Relaxed surfaces of Cu2SiZnS2Te2 (C2)

Miller indices refer to the conventional cell with roughly a = 7.9 Å, b = 11.2 Å, c = 5.6 Å, beta = 135.0°. A slab's termination, or an adsorbate's site, needn't be the most stable one. Unless it was free, the lattice is the bulk crystal's, which may come from another functional.

A (11-1) slab (6 Cu, 6 S, 3 Si, 6 Te and 3 Zn atoms), relaxed in r2SCAN with the first 8 atoms held:
24
Lattice="5.6399 0 0 2.775 6.2066 0 0 0 28.538" pbc="T T F"
Cu 2.865 3.635 12.17
Te 4.249 1.57 12.75
Cu 5.685 5.624 13.19
S 7.002 3.934 14.028
Si 5.73 2.255 14.645
Te 1.571 0.316 15.195
Zn 2.91 4.439 15.765
S 4.458 2.734 16.368
Te 4.64 4.233 7.272
Cu 2.671 5.405 8.037
Cu 3.345 2.484 8.531
S 4.093 0.399 9.084
Si 5.569 4.886 9.552
Te 1.483 2.969 10.12
Zn 5.753 0.847 10.806
S 4.359 5.298 11.314
Cu 3.035 1.025 17.218
Te 7.14 5.126 17.786
Cu 5.593 3.141 18.426
S 1.426 1.41 18.862
Si 3.011 5.918 19.665
Zn 3.311 1.821 20.097
Te 4.445 4.057 20.542
S 4.627 0.344 21.201

A (20-1) slab (12 Cu, 12 S, 6 Si, 12 Te and 6 Zn atoms), relaxed in r2SCAN:
48
Lattice="8.0568 0 0 0 11.0456 0 0 0 26.1546" pbc="T T F"
S 7.823 4.561 7.233
S 4.208 10.096 7.306
Cu 1.307 3.202 7.696
Zn 2.662 8.692 7.78
Te 5.977 1.773 8.735
Te 6.07 7.242 8.778
Te 1.915 1.318 9.032
Si 7.874 5.528 9.066
Si 4.17 0.136 9.151
Te 2.023 6.83 9.199
Cu 7.711 0.376 9.84
Cu 4.293 5.821 9.802
Cu 6.099 3.091 10.923
Zn 1.879 3.08 10.989
S 7.983 4.428 10.968
Zn 5.961 8.58 11.012
Cu 2.088 8.705 11.001
S 4.025 9.959 10.979
S 4.034 4.231 11.314
S 0.002 9.797 11.305
Te 6.069 1.545 12.998
Te 2.024 7.078 13.027
Cu 4.023 0.025 13.093
Te 1.97 1.555 13.127
Si 4.003 5.518 13.068
Cu 8.028 5.548 13.062
Si 8.047 11.041 13.086
Te 5.981 7.068 13.156
S 3.991 4.274 14.85
S 8.016 9.754 14.84
Zn 6.09 3.057 15.143
Cu 1.906 3.182 15.154
S 8.026 4.436 15.175
Zn 2.115 8.603 15.166
Cu 5.951 8.614 15.232
S 4.068 9.951 15.186
Cu 4.34 5.898 16.315
Cu 7.757 0.298 16.353
Te 1.97 1.307 16.955
Si 7.881 5.659 17.004
Si 4.177 0.005 17.089
Te 2.079 6.841 17.122
Te 5.98 1.719 17.377
Te 6.073 7.296 17.419
Zn 1.331 3.169 18.374
Cu 2.687 8.725 18.459
S 7.842 4.573 18.848
S 4.228 10.084 18.922

A (11-1) slab (12 Cu, 12 S, 6 Si, 12 Te and 6 Zn atoms), relaxed in r2SCAN with the first 20 atoms held:
48
Lattice="5.6399 0 0 -0.09 12.4132 0 0 0 29.38" pbc="T T F"
Cu 2.865 3.635 12.17
Cu 0 9.842 12.17
Te 4.249 1.57 12.75
Te 1.384 7.776 12.75
Cu 0.045 5.624 13.19
Cu 2.82 11.831 13.19
S 1.362 3.934 14.028
S 4.137 10.14 14.028
Si 0.09 2.255 14.645
Si 2.865 8.462 14.645
Te 1.571 0.316 15.195
Te 4.346 6.523 15.195
Zn 2.91 4.439 15.765
Zn 0.045 10.646 15.765
S 4.458 2.734 16.368
S 1.593 8.94 16.368
Cu 2.955 1.051 17.21
Cu 0.09 7.257 17.21
Te 1.474 5.192 17.79
Te 4.249 11.399 17.79
Te 4.407 4.379 7.424
Te 1.725 10.381 7.381
Cu 5.438 11.641 8.092
Cu 3.396 2.43 8.584
Cu 0.513 8.554 8.642
S 1.287 6.511 9.079
S 4.059 0.366 9.153
Si 5.554 4.896 9.497
Si 2.705 11.031 9.612
Te 1.476 2.973 10.126
Te 4.238 9.104 10.171
Zn 0.14 0.876 10.742
Zn 2.852 6.926 10.709
S 4.36 5.274 11.37
S 1.458 11.496 11.371
Cu 5.538 3.207 18.384
Cu 2.612 9.381 18.467
S 1.408 1.496 18.904
S 4.112 7.647 18.879
Si 0.14 12.21 19.628
Si 2.99 5.917 19.67
Zn 0.555 7.813 19.766
Zn 3.304 1.97 20.055
Cu 3.488 10.995 20.243
Te 4.49 4.125 20.581
Te 1.224 10.183 20.71
S 4.543 0.382 21.196
S 1.758 6.587 21.217

A (110) slab (6 Cu, 6 S, 3 Si, 6 Te and 3 Zn atoms), relaxed in r2SCAN with the first 10 atoms held:
24
Lattice="5.6647 0 0 -2.7876 6.2009 0 0 0 28.8311" pbc="T T F"
Cu 0.09 2.551 11.656
Te 1.57 4.571 12.152
Zn 2.922 0.453 12.727
S 4.261 2.254 13.522
Si 2.967 3.921 14.122
Te -1.301 5.898 14.752
Cu 0.134 1.842 15.184
S 1.672 3.429 15.825
Cu 0.179 5.116 16.679
Te 4.447 0.934 17.175
Te 1.653 1.86 6.979
Zn 0.591 3.813 8.201
S 1.437 5.914 8.583
Si 2.851 1.287 9.053
Te -1.408 3.3 9.731
Cu 2.98 5.488 10.189
S 1.582 0.893 10.846
Zn 2.884 2.935 17.788
S -1.335 4.744 18.421
Si 0.206 0.199 19.105
Cu 0.448 4.682 19.687
Te 1.423 2.263 19.938
Cu 3.315 0.923 20.622
S 2.075 5.678 20.858

A (120) slab (12 Cu, 12 S, 6 Si, 12 Te and 6 Zn atoms), relaxed in r2SCAN with the first 16 atoms held:
48
Lattice="5.6647 0 0 0.1791 15.7863 0 0 0 24.4999" pbc="T T F"
Cu 3.101 14.377 11.076
S 4.46 0.299 11.179
Zn 3.011 6.399 11.162
Te 4.447 4.242 11.279
S 4.351 8.359 11.343
Te 4.453 12.205 11.348
Si 3.056 10.131 11.381
Cu 2.967 2.169 11.451
Cu 0.224 8.498 13.049
Zn 0.134 0.52 13.135
S 1.762 10.206 13.151
S 1.474 2.481 13.315
Te 1.576 6.326 13.321
Te 1.749 14.149 13.252
Si 0.179 4.252 13.354
Cu 0.269 12.077 13.424
Te 4.764 7.912 6.921
S 4.46 4.185 7.088
Te 4.509 0.034 7.191
S 4.453 12.133 7.26
Zn 3.429 2.247 7.799
Cu 3.813 10.091 7.783
Si 3.791 5.957 8.034
Cu 3.27 13.817 8.096
Cu 5.673 4.501 9.018
S 1.971 6.046 9.095
Zn 5.796 12.188 9.05
Cu 5.308 8.503 9.318
Te 1.702 10.03 9.264
Si 0.072 0.131 9.374
Te 1.44 2.296 9.387
S 1.519 14.172 9.429
S 4.564 4.245 15.081
Te 4.482 8.309 15.217
Zn 2.991 10.546 15.178
S 4.434 12.352 15.224
Te 4.34 0.523 15.345
Cu 3.183 6.084 15.299
Si 3.182 14.173 15.328
Cu 2.312 2.235 15.415
Cu 0.643 12.381 16.395
Zn 0.606 4.259 16.627
Si 0.727 8.196 16.73
Cu 0.838 0.389 16.759
S 1.939 14.105 17.028
S 1.657 6.391 17.137
Te 1.674 10.325 17.506
Te 1.765 2.467 17.871
